CaGe3Se2S2 (P4/mmm)

CaGe3Se2S2 was derived from CaSn3Se4 (Pm-3m; itself a randomly generated crystal) by replacing 50% of the Se by S in an ordered pattern, then replacing Sn by Ge.

Method
PBEsol: plane-wave DFT, gave the structure
PET-MAD-S 1.6: machine-learned potential, relaxed for itself

Computing times, on virtual CPUs of a shared Intel Xeon (Granite Rapids) server
Method | k-points | One run
PBEsol | 5×5×5 | 10 s on 1 CPU
PET-MAD-S 1.6 | n/a | under 1 s on 1 CPU
One run is the wall time to compute the 8-atom cell from scratch, at fixed geometry with those k-points, plus any analysis of its bands, orbitals and charges, which differs between methods.

A machine-learned potential finds that this structure, once disturbed, distorts and gains at least 51 meV per atom. The formation energy's elemental references include the S8 molecule.

Structure
The crystal is tetragonal (P4/mmm). Its primitive cell in JSON:
{"lattice_angstrom": [[-5.5608, 0.0, 0.0], [0.0, -5.5608, 0.0], [0.0, 0.0, 5.5332]], "species": ["Ca", "S", "S", "Se", "Se", "Ge", "Ge", "Ge"], "fractional": [[0.5, 0.5, 0.5], [0.0, 0.0, 0.0], [0.5, 0.5, 0.0], [0.0, 0.5, 0.5], [0.5, 0.0, 0.5], [0.0, 0.5, 0.0], [0.5, 0.0, 0.0], [0.0, 0.0, 0.5]]}

Ca has 2 S at 2.77 and 4 Se at 2.78 Å.

Properties
Property | Method and value
Formation energy (eV/atom) | PBEsol gives −0.683, PET-MAD-S 1.6 gives −0.688
Volume per atom (Å³) | PBEsol gives 21.39, PET-MAD-S 1.6 gives 22.44
Bulk modulus (GPa) | PBEsol gives 65, PET-MAD-S 1.6 gives 63
Shear modulus (GPa) | PBEsol gives 41, PET-MAD-S 1.6 gives 38
Highest TO phonon at Γ (cm⁻¹) | PBEsol gives 281, PET-MAD-S 1.6 gives 261

It has no band gap in PBEsol.

Stability
At 0 K, PBEsol finds it unstable, with imaginary vibration at the zone centre (down to 139i cm⁻¹).